Relaxed surfaces of As2Ga4O9 (Pbam)

Miller indices refer to the conventional cell with roughly a = 7.9 Å, b = 8.0 Å, c = 5.8 Å. A slab's termination, or an adsorbate's site, needn't be the most stable one. Unless it was free, the lattice is the bulk crystal's, which may come from another functional.

A (010) slab (4 As, 8 Ga and 18 O atoms), relaxed in r2SCAN with the first 12 atoms held:
30
Lattice="5.7715 0 0 0 7.9009 0 0 0 22.9557" pbc="T T F"
O 0 6.768 10.166
O 2.886 6.932 10.285
Ga 2.886 5.155 10.752
As 0 2.406 11.019
O 1.34 1.17 11.102
O 4.432 1.17 11.102
O 1.34 5.121 11.853
O 4.432 5.121 11.853
As 0 6.357 11.937
Ga 2.886 1.204 12.204
O 2.886 2.982 12.67
O 0 2.817 12.789
As 0 1.925 6.929
O 1.304 2.971 7.357
O 4.467 2.971 7.357
Ga 2.886 2.75 8.231
O 0 0.769 8.531
O 2.886 0.882 8.592
Ga 1.462 0.07 9.525
Ga 4.309 0.07 9.525
O 2.886 3.719 9.747
O 2.886 7.669 13.209
Ga 1.462 4.02 13.431
Ga 4.309 4.02 13.431
O 0 4.719 14.425
O 2.886 4.832 14.363
Ga 2.886 6.7 14.725
O 1.304 6.921 15.599
O 4.467 6.921 15.599
As 0 5.876 16.027

A (010) slab with H added as an adsorbate (4 As, 8 Ga, 1 H and 18 O atoms, net moment 0.1 μB), relaxed in r2SCAN with the first 19 atoms held:
31
Lattice="5.7715 0 0 0 7.9009 0 0 0 22.9557" pbc="T T F"
As 0 1.925 5.679
O 1.304 2.971 6.107
O 4.467 2.971 6.107
Ga 2.886 2.75 6.981
O 0 0.769 7.281
O 2.886 0.882 7.342
Ga 1.462 0.07 8.275
Ga 4.309 0.07 8.275
O 2.886 3.719 8.497
O 0 6.768 8.916
O 2.886 6.932 9.035
Ga 2.886 5.155 9.502
As 0 2.406 9.769
O 1.34 1.17 9.852
O 4.432 1.17 9.852
O 1.34 5.121 10.603
O 4.432 5.121 10.603
As 0 6.357 10.687
Ga 2.886 1.204 10.954
O 0.007 2.783 11.561
O 2.894 2.854 11.763
Ga 1.463 4.01 12.215
Ga 4.323 4.009 12.212
O 2.328 0.045 12.451
H 1.457 0.366 12.745
O 2.891 4.912 13.098
O 0.007 4.72 13.235
Ga 2.831 6.631 13.744
O 4.538 6.983 14.265
O 1.329 6.7 14.778
As 5.646 5.765 14.868

A (010) slab with H added as an adsorbate (4 As, 8 Ga, 1 H and 18 O atoms), relaxed in r2SCAN with the first 19 atoms held:
31
Lattice="5.7715 0 0 0 7.9009 0 0 0 22.9557" pbc="T T F"
As 0 1.925 5.679
O 1.304 2.971 6.107
O 4.467 2.971 6.107
Ga 2.886 2.75 6.981
O 0 0.769 7.281
O 2.886 0.882 7.342
Ga 1.462 0.07 8.275
Ga 4.309 0.07 8.275
O 2.886 3.719 8.497
O 0 6.768 8.916
O 2.886 6.932 9.035
Ga 2.886 5.155 9.502
As 0 2.406 9.769
O 1.34 1.17 9.852
O 4.432 1.17 9.852
O 1.34 5.121 10.603
O 4.432 5.121 10.603
As 0 6.357 10.687
Ga 2.886 1.204 10.954
O 0.009 2.751 11.545
O 2.9 2.873 11.783
O 2.774 7.606 11.894
Ga 1.419 3.972 12.201
Ga 4.382 3.972 12.206
O 0.022 4.814 13.2
O 2.914 4.975 13.272
Ga 2.895 6.964 13.535
H 2.889 4.564 14.158
O 4.544 7.171 14.282
O 1.396 6.993 14.57
As 5.745 6.034 14.813

A (010) slab with H added as an adsorbate (4 As, 8 Ga, 1 H and 18 O atoms, net moment 1 μB), relaxed in r2SCAN with the first 19 atoms held:
31
Lattice="5.7715 0 0 0 7.9009 0 0 0 22.9557" pbc="T T F"
As 0 1.925 5.679
O 1.304 2.971 6.107
O 4.467 2.971 6.107
Ga 2.886 2.75 6.981
O 0 0.769 7.281
O 2.886 0.882 7.342
Ga 1.462 0.07 8.275
Ga 4.309 0.07 8.275
O 2.886 3.719 8.497
O 0 6.768 8.916
O 2.886 6.932 9.035
Ga 2.886 5.155 9.502
As 0 2.406 9.769
O 1.34 1.17 9.852
O 4.432 1.17 9.852
O 1.34 5.121 10.603
O 4.432 5.121 10.603
As 0 6.357 10.687
Ga 2.886 1.204 10.954
O 0 2.774 11.487
O 2.885 2.855 11.785
O 2.895 7.617 11.887
Ga 1.459 4.014 12.247
Ga 4.307 4.017 12.247
O 2.881 4.999 13.101
O 5.769 4.408 13.32
Ga 2.88 6.854 13.499
As 5.762 6.346 14.424
O 1.422 7.31 14.547
O 4.325 7.299 14.568
H 0.003 5.621 15.757

A (010) slab (4 As, 8 Ga and 18 O atoms), relaxed in r2SCAN with the first 19 atoms held:
30
Lattice="5.7715 0 0 0 7.9009 0 0 0 22.9557" pbc="T T F"
As 0 1.925 5.679
O 1.304 2.971 6.107
O 4.467 2.971 6.107
Ga 2.886 2.75 6.981
O 0 0.769 7.281
O 2.886 0.882 7.342
Ga 1.462 0.07 8.275
Ga 4.309 0.07 8.275
O 2.886 3.719 8.497
O 0 6.768 8.916
O 2.886 6.932 9.035
Ga 2.886 5.155 9.502
As 0 2.406 9.769
O 1.34 1.17 9.852
O 4.432 1.17 9.852
O 1.34 5.121 10.603
O 4.432 5.121 10.603
As 0 6.357 10.687
Ga 2.886 1.204 10.954
O 0.003 2.802 11.526
O 2.891 2.855 11.724
O 2.858 7.615 11.887
Ga 1.469 4.022 12.216
Ga 4.318 4.023 12.216
O 2.894 4.886 13.101
O 0.009 4.71 13.196
Ga 2.89 6.736 13.451
O 4.49 6.982 14.293
O 1.33 6.941 14.377
As 5.767 5.933 14.783

A (010) slab (4 As, 8 Ga and 18 O atoms), relaxed in HSE06+D4 with the first 19 atoms held:
30
Lattice="5.7715 0 0 0 7.9009 0 0 0 22.9557" pbc="T T F"
As 0 1.925 5.679
O 1.304 2.971 6.107
O 4.467 2.971 6.107
Ga 2.886 2.75 6.981
O 0 0.769 7.281
O 2.886 0.882 7.342
Ga 1.462 0.07 8.275
Ga 4.309 0.07 8.275
O 2.886 3.719 8.497
O 0 6.768 8.916
O 2.886 6.932 9.035
Ga 2.886 5.155 9.502
As 0 2.406 9.769
O 1.34 1.17 9.852
O 4.432 1.17 9.852
O 1.34 5.121 10.603
O 4.432 5.121 10.603
As 0 6.357 10.687
Ga 2.886 1.204 10.954
O 0 2.803 11.513
O 2.886 2.851 11.718
O 2.886 7.611 11.867
Ga 1.463 4.019 12.2
Ga 4.309 4.019 12.2
O 2.886 4.879 13.078
O 0 4.707 13.175
Ga 2.886 6.729 13.419
O 1.301 6.954 14.291
O 4.47 6.954 14.291
As 0 5.927 14.739

A (010) slab with H added as an adsorbate (4 As, 8 Ga, 1 H and 18 O atoms, net moment 1 μB), relaxed in HSE06+D4 with the first 19 atoms held:
31
Lattice="5.7715 0 0 0 7.9009 0 0 0 22.9557" pbc="T T F"
As 0 1.925 5.679
O 1.304 2.971 6.107
O 4.467 2.971 6.107
Ga 2.886 2.75 6.981
O 0 0.769 7.281
O 2.886 0.882 7.342
Ga 1.462 0.07 8.275
Ga 4.309 0.07 8.275
O 2.886 3.719 8.497
O 0 6.768 8.916
O 2.886 6.932 9.035
Ga 2.886 5.155 9.502
As 0 2.406 9.769
O 1.34 1.17 9.852
O 4.432 1.17 9.852
O 1.34 5.121 10.603
O 4.432 5.121 10.603
As 0 6.357 10.687
Ga 2.886 1.204 10.954
O 5.758 2.803 11.537
O 2.865 2.903 11.691
Ga 1.425 4.007 12.19
Ga 4.273 4.028 12.188
O 2.074 0.121 12.701
H 1.188 0.358 13.008
O 2.831 4.933 13.053
O 5.724 4.666 13.221
Ga 2.705 6.638 13.773
O 4.457 6.904 14.25
As 5.516 5.655 14.868
O 1.26 6.464 14.902
